Relaxed surfaces of SrPd4Si4 (I4/m)

Miller indices refer to the conventional cell with roughly a = 8.4 Å, c = 4.6 Å. A slab's termination, or an adsorbate's site, needn't be the most stable one. Unless it was free, the lattice is the bulk crystal's, which may come from another functional.

A (100) slab (24 Pd, 24 Si and 6 Sr atoms), relaxed in r2SCAN with the first 20 atoms held:
54
Lattice="8.3502 0 0 0 9.1949 0 0 0 27.9252" pbc="T T F"
Sr 4.175 2.299 11.875
Sr 4.175 6.896 11.875
Si 7.416 0 12.822
Si 0.947 2.299 12.809
Si 7.416 4.597 12.822
Si 0.947 6.896 12.809
Pd 1.587 0 13.269
Pd 1.587 4.597 13.269
Pd 6.957 2.299 13.462
Pd 6.957 6.896 13.462
Pd 5.569 0 14.464
Pd 5.569 4.597 14.464
Pd 2.589 2.299 14.657
Pd 2.589 6.896 14.657
Si 3.228 0 15.116
Si 5.109 2.299 15.103
Si 3.228 4.597 15.116
Si 5.109 6.896 15.103
Sr 0 0 16.05
Sr 0 4.597 16.05
Sr 0.114 8.07 7.961
Si 3.21 6.462 8.531
Si 5.194 0.336 8.616
Si 3.346 1.793 8.795
Si 5.037 5.002 8.971
Pd 5.62 2.68 9.242
Pd 2.851 4.097 9.306
Pd 5.658 7.273 9.26
Pd 2.885 8.717 9.39
Pd 1.39 1.898 10.263
Pd 1.433 6.489 10.337
Pd 6.942 0.287 10.406
Pd 6.969 4.882 10.388
Si 7.407 2.562 10.925
Si 1.027 4.219 10.891
Si 7.418 7.145 10.983
Si 1.037 8.848 10.951
Si 5.107 8.946 16.942
Si 3.148 2.677 17.034
Si 5.118 4.335 17
Si 3.138 7.243 16.974
Pd 5.557 2.014 17.537
Pd 5.583 6.61 17.52
Pd 2.743 0.407 17.588
Pd 2.785 4.998 17.662
Pd 1.29 7.374 18.536
Pd 1.325 2.799 18.619
Pd 6.905 4.216 18.683
Pd 6.867 8.818 18.665
Si 7.489 1.895 18.954
Si 0.83 5.104 19.131
Si 7.331 6.561 19.31
Si 0.965 0.434 19.394
Sr 4.061 8.021 19.965

A (100) slab with O2H added as an adsorbate (1 H, 2 O, 24 Pd, 24 Si and 6 Sr atoms), relaxed in r2SCAN with the first 27 atoms held:
57
Lattice="8.3502 0 0 0 9.1949 0 0 0 27.9252" pbc="T T F"
Sr 0.114 8.07 6.711
Si 3.21 6.462 7.281
Si 5.194 0.336 7.366
Si 3.346 1.793 7.545
Si 5.037 5.002 7.721
Pd 5.62 2.68 7.992
Pd 5.658 7.273 8.01
Pd 2.851 4.097 8.056
Pd 2.885 8.717 8.14
Pd 1.39 1.898 9.013
Pd 6.969 4.882 9.138
Pd 1.433 6.489 9.087
Pd 6.942 0.287 9.156
Si 1.027 4.219 9.641
Si 7.407 2.562 9.675
Si 7.418 7.145 9.733
Si 1.037 8.848 9.701
Sr 4.175 2.299 10.625
Sr 4.175 6.896 10.625
Si 7.416 0 11.572
Si 0.947 2.299 11.559
Si 7.416 4.597 11.572
Si 0.947 6.896 11.559
Pd 1.587 0 12.019
Pd 1.587 4.597 12.019
Pd 6.957 2.299 12.212
Pd 6.957 6.896 12.212
Pd 5.616 0.01 13.235
Pd 5.633 4.608 13.273
Pd 2.594 2.267 13.406
Pd 2.576 6.862 13.396
Si 3.271 4.551 13.848
Si 3.263 9.164 13.848
Si 5.137 2.323 13.92
Si 5.105 6.916 13.877
Sr 0.042 0.138 14.787
Sr 0.04 4.7 14.791
Si 3.187 7.18 15.714
Si 5.138 8.896 15.729
Si 3.181 2.595 15.776
Si 5.139 4.299 15.8
Pd 5.576 1.987 16.32
Pd 5.671 6.553 16.255
Pd 2.8 0.307 16.37
Pd 2.776 4.924 16.356
Pd 1.293 2.727 17.241
Pd 1.287 7.302 17.229
Pd 6.897 8.757 17.375
Pd 6.996 4.154 17.468
Si 7.492 1.822 17.744
Si 0.909 5.041 17.944
Si 0.97 0.366 18.072
Si 7.358 6.515 18.089
Sr 3.985 7.184 18.912
O 1.519 4.871 19.73
H 1.773 3.941 19.867
O 2.757 5.59 19.991

A (100) slab (24 Pd, 24 Si and 6 Sr atoms), relaxed in r2SCAN with the first 27 atoms held:
54
Lattice="8.3502 0 0 0 9.1949 0 0 0 27.9252" pbc="T T F"
Sr 0.114 8.07 6.711
Si 3.21 6.462 7.281
Si 5.194 0.336 7.366
Si 3.346 1.793 7.545
Si 5.037 5.002 7.721
Pd 5.62 2.68 7.992
Pd 5.658 7.273 8.01
Pd 2.851 4.097 8.056
Pd 2.885 8.717 8.14
Pd 1.39 1.898 9.013
Pd 6.969 4.882 9.138
Pd 1.433 6.489 9.087
Pd 6.942 0.287 9.156
Si 1.027 4.219 9.641
Si 7.407 2.562 9.675
Si 7.418 7.145 9.733
Si 1.037 8.848 9.701
Sr 4.175 2.299 10.625
Sr 4.175 6.896 10.625
Si 7.416 0 11.572
Si 0.947 2.299 11.559
Si 7.416 4.597 11.572
Si 0.947 6.896 11.559
Pd 1.587 0 12.019
Pd 1.587 4.597 12.019
Pd 6.957 2.299 12.212
Pd 6.957 6.896 12.212
Pd 5.616 0.02 13.221
Pd 5.624 4.625 13.277
Pd 2.569 2.253 13.442
Pd 2.581 6.848 13.392
Si 3.268 9.155 13.812
Si 5.128 2.332 13.913
Si 3.253 4.547 13.869
Si 5.107 6.925 13.878
Sr 0.034 4.365 14.763
Sr 0.037 9.042 14.781
Si 3.161 7.242 15.71
Si 5.13 8.938 15.692
Si 3.168 2.672 15.803
Si 5.134 4.333 15.788
Pd 2.752 0.397 16.314
Pd 5.568 2.002 16.317
Pd 5.615 6.604 16.281
Pd 2.789 4.997 16.392
Pd 1.32 7.367 17.296
Pd 1.346 2.795 17.388
Pd 6.936 4.205 17.442
Pd 6.896 8.808 17.414
Si 7.516 1.88 17.703
Si 0.834 5.106 17.84
Si 0.991 0.422 18.138
Si 7.332 6.558 18.113
Sr 4.085 8.037 18.708

A (001) slab (16 Pd, 16 Si and 4 Sr atoms), relaxed in r2SCAN with the first 18 atoms held:
36
Lattice="8.3502 0 0 0 8.3502 0 0 0 22.2962" pbc="T T F"
Si 3.241 0.947 9.999
Pd 5.762 1.393 9.999
Pd 1.393 2.589 9.999
Si 7.403 3.241 9.999
Sr 4.175 4.175 9.999
Si 0.947 5.109 9.999
Pd 6.957 5.762 9.999
Pd 2.589 6.957 9.999
Si 5.109 7.403 9.999
Sr 0 0 12.297
Si 5.122 0.934 12.297
Pd 2.782 1.587 12.297
Pd 6.764 2.782 12.297
Si 0.934 3.228 12.297
Si 7.416 5.122 12.297
Pd 1.587 5.569 12.297
Pd 5.569 6.764 12.297
Si 3.228 7.416 12.297
Sr 0 0 7.749
Si 5.108 0.868 7.661
Si 0.868 3.242 7.661
Si 7.482 5.108 7.661
Si 3.242 7.482 7.661
Pd 2.777 1.588 7.759
Pd 6.762 2.777 7.759
Pd 1.588 5.574 7.759
Pd 5.574 6.762 7.759
Pd 5.763 1.398 14.537
Pd 1.398 2.587 14.537
Sr 4.175 4.175 14.547
Pd 6.952 5.763 14.537
Pd 2.587 6.952 14.537
Si 3.307 0.933 14.635
Si 7.417 3.307 14.635
Si 0.933 5.043 14.635
Si 5.043 7.417 14.635

A (001) slab with O added as an adsorbate (1 O, 16 Pd, 16 Si and 4 Sr atoms), relaxed in r2SCAN with the first 18 atoms held:
37
Lattice="8.3502 0 0 0 8.3502 0 0 0 22.2962" pbc="T T F"
Si 5.108 0.868 6.411
Si 0.868 3.242 6.411
Si 7.482 5.108 6.411
Si 3.242 7.482 6.411
Sr 0 0 6.499
Pd 2.777 1.588 6.509
Pd 6.762 2.777 6.509
Pd 1.588 5.574 6.509
Pd 5.574 6.762 6.509
Si 3.241 0.947 8.749
Pd 5.762 1.393 8.749
Pd 1.393 2.589 8.749
Si 7.403 3.241 8.749
Sr 4.175 4.175 8.749
Si 0.947 5.109 8.749
Pd 6.957 5.762 8.749
Pd 2.589 6.957 8.749
Si 5.109 7.403 8.749
Pd 2.813 1.603 11.002
Si 0.941 3.245 11.043
Si 7.41 5.088 11.005
Pd 5.568 6.768 11.016
Si 5.126 0.893 11.097
Pd 6.816 2.759 11.07
Pd 1.526 5.607 11.115
Si 3.233 7.455 11.107
Sr 8.335 8.336 11.538
Pd 1.309 2.408 13.227
Pd 6.902 5.623 13.249
Si 3.299 0.917 13.324
Pd 5.717 1.411 13.339
Si 0.853 4.853 13.361
Pd 2.746 6.989 13.354
Si 5.148 7.401 13.362
Si 7.362 3.192 13.497
Sr 4.067 4.151 13.759
O 1.997 5.178 14.46

A (001) slab with O2H added as an adsorbate (1 H, 2 O, 16 Pd, 16 Si and 4 Sr atoms), relaxed in r2SCAN with the first 18 atoms held:
39
Lattice="8.3502 0 0 0 8.3502 0 0 0 22.2962" pbc="T T F"
Si 5.108 0.868 6.411
Si 0.868 3.242 6.411
Si 7.482 5.108 6.411
Si 3.242 7.482 6.411
Sr 0 0 6.499
Pd 2.777 1.588 6.509
Pd 6.762 2.777 6.509
Pd 1.588 5.574 6.509
Pd 5.574 6.762 6.509
Si 3.241 0.947 8.749
Pd 5.762 1.393 8.749
Pd 1.393 2.589 8.749
Si 7.403 3.241 8.749
Sr 4.175 4.175 8.749
Si 0.947 5.109 8.749
Pd 6.957 5.762 8.749
Pd 2.589 6.957 8.749
Si 5.109 7.403 8.749
Pd 2.742 1.537 11.024
Pd 6.804 2.739 11.029
Si 0.884 3.231 11.05
Pd 5.591 6.818 11.018
Si 5.101 0.904 11.071
Si 7.44 5.102 11.062
Pd 1.544 5.611 11.052
Si 3.211 7.446 11.149
Sr 0.014 8.339 12.252
Pd 5.641 1.514 13.304
Pd 1.487 2.705 13.276
Si 0.841 5.076 13.319
Pd 6.801 5.646 13.287
Si 5.126 7.47 13.332
Si 3.236 0.91 13.35
Si 7.413 3.245 13.375
Pd 2.735 6.809 13.405
Sr 4.168 4.139 14.519
O 3.342 6.099 15.487
H 1.716 5.199 16.046
O 2.648 5.025 16.243

A (001) slab (16 Pd, 16 Si and 4 Sr atoms), relaxed in r2SCAN with the first 18 atoms held:
36
Lattice="8.3502 0 0 0 8.3502 0 0 0 22.2962" pbc="T T F"
Si 5.108 0.868 6.411
Si 0.868 3.242 6.411
Si 7.482 5.108 6.411
Si 3.242 7.482 6.411
Sr 0 0 6.499
Pd 2.777 1.588 6.509
Pd 6.762 2.777 6.509
Pd 1.588 5.574 6.509
Pd 5.574 6.762 6.509
Si 3.241 0.947 8.749
Pd 5.762 1.393 8.749
Pd 1.393 2.589 8.749
Si 7.403 3.241 8.749
Sr 4.175 4.175 8.749
Si 0.947 5.109 8.749
Pd 6.957 5.762 8.749
Pd 2.589 6.957 8.749
Si 5.109 7.403 8.749
Pd 2.762 1.551 11.038
Pd 6.799 2.763 11.037
Pd 1.551 5.588 11.037
Pd 5.587 6.799 11.038
Si 5.108 0.914 11.08
Si 0.913 3.242 11.08
Si 7.437 5.109 11.08
Si 3.242 7.437 11.08
Sr 0 0 11.863
Pd 5.724 1.446 13.316
Pd 1.446 2.626 13.317
Sr 4.175 4.175 13.273
Pd 6.904 5.724 13.317
Pd 2.626 6.905 13.317
Si 3.276 0.916 13.39
Si 7.434 3.275 13.39
Si 0.916 5.075 13.39
Si 5.075 7.435 13.391

A (001) slab with CO added as an adsorbate (1 C, 1 O, 16 Pd, 16 Si and 4 Sr atoms), relaxed in r2SCAN with the first 18 atoms held:
38
Lattice="8.3502 0 0 0 8.3502 0 0 0 22.2962" pbc="T T F"
Si 5.108 0.868 6.411
Si 0.868 3.242 6.411
Si 7.482 5.108 6.411
Si 3.242 7.482 6.411
Sr 0 0 6.499
Pd 2.777 1.588 6.509
Pd 6.762 2.777 6.509
Pd 1.588 5.574 6.509
Pd 5.574 6.762 6.509
Si 3.241 0.947 8.749
Pd 5.762 1.393 8.749
Pd 1.393 2.589 8.749
Si 7.403 3.241 8.749
Sr 4.175 4.175 8.749
Si 0.947 5.109 8.749
Pd 6.957 5.762 8.749
Pd 2.589 6.957 8.749
Si 5.109 7.403 8.749
Pd 2.765 1.555 11.015
Pd 6.769 2.774 11.046
Si 0.901 3.248 11.044
Si 7.422 5.101 11.039
Pd 5.567 6.783 11.015
Si 5.102 0.914 11.081
Pd 1.579 5.615 11.093
Si 3.232 7.42 11.175
Sr 8.324 0.016 11.494
Sr 4.152 4.172 13.219
Si 3.29 0.961 13.323
Pd 5.74 1.383 13.315
Pd 1.393 2.577 13.278
Si 0.876 4.971 13.316
Pd 6.91 5.686 13.268
Si 5.072 7.389 13.343
Si 7.381 3.23 13.423
Pd 2.451 6.965 13.519
C 1.922 7.101 15.394
O 1.689 7.196 16.504

A (001) slab with CO added as an adsorbate (1 C, 1 O, 16 Pd, 16 Si and 4 Sr atoms), relaxed in r2SCAN with the first 18 atoms held:
38
Lattice="8.3502 0 0 0 8.3502 0 0 0 22.2962" pbc="T T F"
Si 5.108 0.868 6.411
Si 0.868 3.242 6.411
Si 7.482 5.108 6.411
Si 3.242 7.482 6.411
Sr 0 0 6.499
Pd 2.777 1.588 6.509
Pd 6.762 2.777 6.509
Pd 1.588 5.574 6.509
Pd 5.574 6.762 6.509
Si 3.241 0.947 8.749
Pd 5.762 1.393 8.749
Pd 1.393 2.589 8.749
Si 7.403 3.241 8.749
Sr 4.175 4.175 8.749
Si 0.947 5.109 8.749
Pd 6.957 5.762 8.749
Pd 2.589 6.957 8.749
Si 5.109 7.403 8.749
Pd 2.761 1.553 11.037
Pd 6.797 2.762 11.037
Pd 1.554 5.589 11.036
Pd 5.588 6.796 11.037
Si 5.105 0.915 11.083
Si 0.915 3.245 11.083
Si 7.436 5.106 11.083
Si 3.244 7.436 11.083
Sr -0.001 0 11.775
Sr 4.176 4.175 13.227
Pd 5.737 1.43 13.316
Pd 1.43 2.613 13.316
Pd 6.922 5.738 13.316
Pd 2.612 6.921 13.316
Si 3.283 0.924 13.389
Si 7.427 3.283 13.39
Si 0.925 5.067 13.389
Si 5.067 7.426 13.389
C 4.096 4.537 15.986
O 4.05 4.746 17.092

A (001) slab (16 Pd, 16 Si and 4 Sr atoms), relaxed in RPBE with the first 18 atoms held:
36
Lattice="8.4684 0 0 0 8.4684 0 0 0 22.3892" pbc="T T F"
Si 3.29 0.965 10.03
Pd 5.846 1.404 10.03
Pd 1.404 2.622 10.03
Si 7.503 3.29 10.03
Sr 4.234 4.234 10.03
Si 0.965 5.178 10.03
Pd 7.065 5.846 10.03
Pd 2.622 7.065 10.03
Si 5.178 7.503 10.03
Sr 0 0 12.359
Si 5.199 0.944 12.359
Pd 2.83 1.612 12.359
Pd 6.857 2.83 12.359
Si 0.944 3.269 12.359
Si 7.524 5.199 12.359
Pd 1.612 5.638 12.359
Pd 5.638 6.857 12.359
Si 3.269 7.524 12.359
Si 5.184 0.879 7.659
Si 0.879 3.284 7.659
Si 7.589 5.184 7.659
Si 3.284 7.589 7.659
Sr 0 0 7.79
Pd 2.822 1.611 7.75
Pd 6.858 2.822 7.75
Pd 1.611 5.646 7.75
Pd 5.646 6.858 7.75
Pd 5.845 1.412 14.639
Pd 1.412 2.623 14.639
Sr 4.234 4.234 14.599
Pd 7.057 5.845 14.639
Pd 2.623 7.057 14.639
Si 3.355 0.95 14.73
Si 7.518 3.355 14.73
Si 0.95 5.113 14.73
Si 5.113 7.518 14.73

A (001) slab (16 Pd, 16 Si and 4 Sr atoms), relaxed in RPBE with the first 18 atoms held:
36
Lattice="8.4684 0 0 0 8.4684 0 0 0 22.3892" pbc="T T F"
Si 5.184 0.879 6.409
Si 0.879 3.284 6.409
Si 7.589 5.184 6.409
Si 3.284 7.589 6.409
Sr 0 0 6.54
Pd 2.822 1.611 6.5
Pd 6.858 2.822 6.5
Pd 1.611 5.646 6.5
Pd 5.646 6.858 6.5
Si 3.29 0.965 8.78
Pd 5.846 1.404 8.78
Pd 1.404 2.622 8.78
Si 7.503 3.29 8.78
Sr 4.234 4.234 8.78
Si 0.965 5.178 8.78
Pd 7.065 5.846 8.78
Pd 2.622 7.065 8.78
Si 5.178 7.503 8.78
Pd 2.807 1.578 11.106
Pd 6.891 2.807 11.106
Pd 1.578 5.661 11.106
Pd 5.661 6.891 11.106
Si 5.18 0.923 11.155
Si 0.923 3.288 11.155
Si 7.545 5.18 11.155
Si 3.288 7.545 11.155
Sr 0 0 11.885
Sr 4.234 4.234 13.348
Pd 5.814 1.454 13.429
Pd 1.454 2.655 13.429
Pd 7.015 5.814 13.429
Pd 2.655 7.015 13.429
Si 3.329 0.937 13.501
Si 7.532 3.329 13.501
Si 0.937 5.139 13.501
Si 5.139 7.532 13.501

A (001) slab with H added as an adsorbate (1 H, 16 Pd, 16 Si and 4 Sr atoms), relaxed in RPBE with the first 18 atoms held:
37
Lattice="8.4684 0 0 0 8.4684 0 0 0 22.3892" pbc="T T F"
Si 5.184 0.879 6.409
Si 0.879 3.284 6.409
Si 7.589 5.184 6.409
Si 3.284 7.589 6.409
Sr 0 0 6.54
Pd 2.822 1.611 6.5
Pd 6.858 2.822 6.5
Pd 1.611 5.646 6.5
Pd 5.646 6.858 6.5
Si 3.29 0.965 8.78
Pd 5.846 1.404 8.78
Pd 1.404 2.622 8.78
Si 7.503 3.29 8.78
Sr 4.234 4.234 8.78
Si 0.965 5.178 8.78
Pd 7.065 5.846 8.78
Pd 2.622 7.065 8.78
Si 5.178 7.503 8.78
Pd 2.833 1.589 11.097
Si 0.933 3.275 11.104
Si 7.53 5.189 11.105
Pd 1.597 5.652 11.118
Pd 5.637 6.883 11.095
Si 5.191 0.929 11.176
Pd 6.904 2.824 11.152
Si 3.276 7.546 11.162
Sr 8.463 8.455 11.668
Sr 4.222 4.208 13.339
Pd 1.402 2.646 13.381
Si 0.906 5.108 13.425
Pd 7.019 5.792 13.388
Pd 2.633 7.008 13.45
Si 3.317 0.938 13.482
Pd 5.82 1.419 13.456
Si 5.142 7.507 13.481
Si 7.498 3.315 13.568
H 1.842 5.753 14.641

A (001) slab with H added as an adsorbate (1 H, 16 Pd, 16 Si and 4 Sr atoms), relaxed in RPBE with the first 18 atoms held:
37
Lattice="8.4684 0 0 0 8.4684 0 0 0 22.3892" pbc="T T F"
Si 5.184 0.879 6.409
Si 0.879 3.284 6.409
Si 7.589 5.184 6.409
Si 3.284 7.589 6.409
Sr 0 0 6.54
Pd 2.822 1.611 6.5
Pd 6.858 2.822 6.5
Pd 1.611 5.646 6.5
Pd 5.646 6.858 6.5
Si 3.29 0.965 8.78
Pd 5.846 1.404 8.78
Pd 1.404 2.622 8.78
Si 7.503 3.29 8.78
Sr 4.234 4.234 8.78
Si 0.965 5.178 8.78
Pd 7.065 5.846 8.78
Pd 2.622 7.065 8.78
Si 5.178 7.503 8.78
Si 5.189 0.911 11.137
Pd 2.823 1.589 11.091
Pd 6.901 2.795 11.135
Si 0.921 3.278 11.115
Si 7.524 5.17 11.123
Pd 1.58 5.674 11.108
Pd 5.627 6.867 11.097
Si 3.26 7.556 11.175
Sr 8.467 8.434 11.899
Si 3.262 0.873 13.439
Pd 5.76 1.412 13.426
Pd 1.404 2.626 13.388
Si 0.895 5.094 13.399
Pd 6.974 5.748 13.403
Si 7.482 3.28 13.535
Pd 2.649 6.843 13.525
Si 5.133 7.488 13.45
Sr 4.195 4.175 13.669
H 2.856 6.374 15.082

A (001) slab (16 Pd, 16 Si and 4 Sr atoms), relaxed in RPBE with the first 18 atoms held:
36
Lattice="8.4684 0 0 0 8.4684 0 0 0 22.3892" pbc="T T F"
Si 5.184 0.879 6.409
Si 0.879 3.284 6.409
Si 7.589 5.184 6.409
Si 3.284 7.589 6.409
Sr 0 0 6.54
Pd 2.822 1.611 6.5
Pd 6.858 2.822 6.5
Pd 1.611 5.646 6.5
Pd 5.646 6.858 6.5
Si 3.29 0.965 8.78
Pd 5.846 1.404 8.78
Pd 1.404 2.622 8.78
Si 7.503 3.29 8.78
Sr 4.234 4.234 8.78
Si 0.965 5.178 8.78
Pd 7.065 5.846 8.78
Pd 2.622 7.065 8.78
Si 5.178 7.503 8.78
Pd 2.811 1.581 11.104
Pd 6.889 2.817 11.105
Pd 1.578 5.66 11.104
Pd 5.654 6.892 11.103
Si 5.184 0.933 11.15
Si 0.926 3.29 11.152
Si 7.542 5.187 11.152
Si 3.285 7.546 11.155
Sr 8.467 0.005 11.763
Sr 4.229 4.236 13.299
Pd 5.813 1.445 13.425
Pd 1.436 2.653 13.426
Pd 7.023 5.819 13.425
Pd 2.644 7.029 13.426
Si 3.326 0.944 13.486
Si 7.522 3.333 13.491
Si 0.939 5.142 13.488
Si 5.134 7.528 13.482

A (100) slab with H added as an adsorbate (1 H, 24 Pd, 24 Si and 6 Sr atoms), relaxed in r2SCAN with the first 27 atoms held:
55
Lattice="8.3502 0 0 0 9.1949 0 0 0 27.9252" pbc="T T F"
Sr 0.114 8.07 6.711
Si 3.21 6.462 7.281
Si 5.194 0.336 7.366
Si 3.346 1.793 7.545
Si 5.037 5.002 7.721
Pd 5.62 2.68 7.992
Pd 5.658 7.273 8.01
Pd 2.851 4.097 8.056
Pd 2.885 8.717 8.14
Pd 1.39 1.898 9.013
Pd 6.969 4.882 9.138
Pd 1.433 6.489 9.087
Pd 6.942 0.287 9.156
Si 1.027 4.219 9.641
Si 7.407 2.562 9.675
Si 7.418 7.145 9.733
Si 1.037 8.848 9.701
Sr 4.175 2.299 10.625
Sr 4.175 6.896 10.625
Si 7.416 0 11.572
Si 0.947 2.299 11.559
Si 7.416 4.597 11.572
Si 0.947 6.896 11.559
Pd 1.587 0 12.019
Pd 1.587 4.597 12.019
Pd 6.957 2.299 12.212
Pd 6.957 6.896 12.212
Pd 5.63 0.008 13.241
Pd 5.621 4.606 13.259
Pd 2.572 2.266 13.438
Pd 2.596 6.867 13.369
Si 3.276 9.166 13.809
Si 5.125 2.319 13.919
Si 3.26 4.556 13.865
Si 5.126 6.917 13.878
Sr 0.032 0.221 14.811
Sr 0.038 4.781 14.793
Si 3.159 7.202 15.674
Si 5.138 8.923 15.718
Si 3.174 2.624 15.798
Si 5.136 4.307 15.768
Pd 2.767 0.347 16.342
Pd 5.57 1.978 16.332
Pd 5.605 6.595 16.288
Pd 2.806 4.947 16.394
Pd 1.27 7.326 17.161
Pd 1.273 2.751 17.268
Pd 6.919 4.187 17.407
Pd 6.904 8.787 17.505
Si 7.413 1.896 17.876
Si 7.418 6.5 17.92
Si 0.951 0.394 18.04
Si 0.93 5.048 18.009
Sr 4.002 7.79 18.686
H 1.41 0.312 19.484

A (001) slab with H added as an adsorbate (1 H, 16 Pd, 16 Si and 4 Sr atoms), relaxed in r2SCAN with the first 18 atoms held:
37
Lattice="8.3502 0 0 0 8.3502 0 0 0 22.2962" pbc="T T F"
Si 5.108 0.868 6.411
Si 0.868 3.242 6.411
Si 7.482 5.108 6.411
Si 3.242 7.482 6.411
Sr 0 0 6.499
Pd 2.777 1.588 6.509
Pd 6.762 2.777 6.509
Pd 1.588 5.574 6.509
Pd 5.574 6.762 6.509
Si 3.241 0.947 8.749
Pd 5.762 1.393 8.749
Pd 1.393 2.589 8.749
Si 7.403 3.241 8.749
Sr 4.175 4.175 8.749
Si 0.947 5.109 8.749
Pd 6.957 5.762 8.749
Pd 2.589 6.957 8.749
Si 5.109 7.403 8.749
Pd 2.782 1.563 11.029
Si 0.916 3.234 11.031
Si 7.422 5.107 11.03
Pd 5.567 6.791 11.028
Si 5.111 0.916 11.106
Pd 6.808 2.771 11.083
Pd 1.566 5.584 11.051
Si 3.232 7.441 11.089
Sr 8.341 8.336 11.678
Pd 5.734 1.42 13.348
Pd 1.397 2.614 13.268
Sr 4.158 4.153 13.327
Si 0.89 5.045 13.334
Pd 6.909 5.702 13.274
Pd 2.603 6.89 13.335
Si 3.267 0.917 13.384
Si 5.082 7.414 13.383
Si 7.404 3.265 13.468
H 1.847 5.66 14.542

A (001) slab with H added as an adsorbate (1 H, 16 Pd, 16 Si and 4 Sr atoms), relaxed in r2SCAN with the first 18 atoms held:
37
Lattice="8.3502 0 0 0 8.3502 0 0 0 22.2962" pbc="T T F"
Si 5.108 0.868 6.411
Si 0.868 3.242 6.411
Si 7.482 5.108 6.411
Si 3.242 7.482 6.411
Sr 0 0 6.499
Pd 2.777 1.588 6.509
Pd 6.762 2.777 6.509
Pd 1.588 5.574 6.509
Pd 5.574 6.762 6.509
Si 3.241 0.947 8.749
Pd 5.762 1.393 8.749
Pd 1.393 2.589 8.749
Si 7.403 3.241 8.749
Sr 4.175 4.175 8.749
Si 0.947 5.109 8.749
Pd 6.957 5.762 8.749
Pd 2.589 6.957 8.749
Si 5.109 7.403 8.749
Pd 2.769 1.559 11.026
Si 0.902 3.233 11.04
Si 7.417 5.091 11.048
Pd 1.549 5.604 11.044
Pd 5.553 6.775 11.028
Si 5.107 0.897 11.068
Pd 6.804 2.744 11.069
Si 3.211 7.448 11.107
Sr 8.337 8.314 11.916
Si 3.211 0.856 13.345
Pd 5.666 1.408 13.318
Pd 1.395 2.596 13.273
Si 0.866 5.023 13.304
Pd 6.85 5.651 13.286
Si 5.06 7.389 13.349
Si 7.381 3.225 13.442
Pd 2.607 6.735 13.419
Sr 4.126 4.116 13.655
H 2.783 6.303 14.976

A (100) slab (12 Pd, 12 Si and 3 Sr atoms), relaxed in r2SCAN with the first 9 atoms held:
27
Lattice="4.5974 0 0 0 8.3502 0 0 0 26.9911" pbc="T T F"
Sr 2.299 4.175 11.875
Si 2.299 0.947 12.809
Si 0 7.416 12.822
Pd 0 1.587 13.269
Pd 2.299 6.957 13.462
Pd 0 5.569 14.464
Pd 2.299 2.589 14.657
Si 0 3.228 15.116
Si 2.299 5.109 15.103
Sr 0.54 0.238 7.967
Si 2.709 3.131 8.46
Si 4.095 5.093 8.742
Pd 1.803 5.674 9.144
Pd 0.447 2.93 9.411
Pd 2.638 1.372 10.268
Pd 4.203 6.896 10.41
Si 1.935 7.393 10.932
Si 0.305 1.071 10.974
Sr 4.215 0.012 16.016
Si 2.637 3.186 17.018
Si 4.386 5.091 16.983
Pd 2.062 5.571 17.497
Pd 0.371 2.766 17.592
Pd 2.752 1.4 18.616
Pd 4.274 6.893 18.612
Si 1.974 7.506 18.879
Si 0.437 0.907 19.174

A (001) slab (20 Pd, 20 Si and 5 Sr atoms), relaxed in r2SCAN:
45
Lattice="8.3502 0 0 0 8.3502 0 0 0 24.5949" pbc="T T F"
Si 5.089 0.901 7.633
Si 0.901 3.262 7.633
Si 7.449 5.089 7.633
Si 3.262 7.449 7.633
Sr 0 0 7.687
Pd 2.714 1.54 7.741
Pd 6.81 2.714 7.741
Pd 1.54 5.636 7.741
Pd 5.636 6.81 7.741
Sr 4.175 4.175 9.033
Si 3.258 0.935 9.976
Pd 5.711 1.425 10.016
Pd 1.425 2.639 10.016
Si 7.415 3.258 9.976
Si 0.935 5.093 9.976
Pd 6.926 5.711 10.016
Pd 2.639 6.926 10.016
Si 5.093 7.415 9.976
Sr 0 0 12.297
Si 5.097 0.898 12.297
Pd 2.752 1.561 12.297
Pd 6.789 2.752 12.297
Si 0.898 3.253 12.297
Si 7.452 5.097 12.297
Pd 1.561 5.599 12.297
Pd 5.599 6.789 12.297
Si 3.253 7.452 12.297
Si 3.258 0.935 14.619
Pd 5.711 1.425 14.579
Pd 1.425 2.639 14.579
Si 7.415 3.258 14.619
Si 0.935 5.093 14.619
Pd 6.926 5.711 14.579
Pd 2.639 6.926 14.579
Si 5.093 7.415 14.619
Sr 4.175 4.175 15.562
Sr 0 0 16.908
Pd 2.714 1.54 16.854
Pd 6.81 2.714 16.854
Pd 1.54 5.636 16.854
Pd 5.636 6.81 16.854
Si 5.089 0.901 16.962
Si 0.901 3.262 16.962
Si 7.449 5.089 16.962
Si 3.262 7.449 16.962

A (110) slab (24 Pd, 24 Si and 6 Sr atoms), relaxed in r2SCAN:
54
Lattice="6.3361 0 0 3.0003 8.5684 0 0 0 33.1134" pbc="T T F"
Sr 3.489 7.311 7.998
Pd 6.616 7.626 8.774
Pd 1.954 3.327 8.907
Si 7.353 5.449 9.092
Si 2.771 1.143 9.193
Pd 4.965 1.153 10.571
Si 0.888 2.073 10.632
Pd 5.77 3.965 10.62
Si 5.547 6.371 10.622
Si 3.537 3.094 10.686
Pd 3.275 5.448 10.653
Si 8.104 7.346 10.758
Pd 4.063 8.234 10.842
Si 2.772 1.072 11.966
Si 7.362 5.317 11.987
Pd 2.101 3.316 12.727
Pd 6.642 7.546 12.762
Sr 5.531 2.175 13.553
Sr 3.802 6.408 13.63
Pd 2.631 1.053 14.446
Pd 7.261 5.304 14.466
Si 1.923 3.237 15.215
Si 6.559 7.508 15.223
Pd 8.551 8.259 16.405
Si 3.995 1.555 16.517
Pd 3.88 3.98 16.452
Si 1.523 0.592 16.554
Si 6.176 4.871 16.596
Si 2.312 5.835 16.559
Pd 6.29 2.446 16.662
Pd 4.619 6.736 16.709
Si 1.911 3.19 17.899
Si 6.611 7.486 17.89
Pd 2.909 1.122 18.648
Pd 7.539 5.373 18.667
Sr 0.032 0.019 19.484
Sr 4.64 4.251 19.56
Pd 1.733 3.11 20.386
Pd 6.529 7.448 20.351
Si 2.808 1.109 21.126
Si 7.398 5.354 21.147
Pd 2.772 6.761 22.272
Si 6.633 3.332 22.428
Si 5.067 7.649 22.356
Si 4.623 0.056 22.491
Pd 0.559 0.978 22.46
Pd 4.4 2.462 22.494
Si 2.946 4.353 22.481
Pd 5.205 5.273 22.543
Si 7.399 5.283 23.92
Si 2.817 0.977 24.022
Pd 1.881 3.099 24.206
Pd 6.554 7.369 24.34
Sr 3.345 7.684 25.116
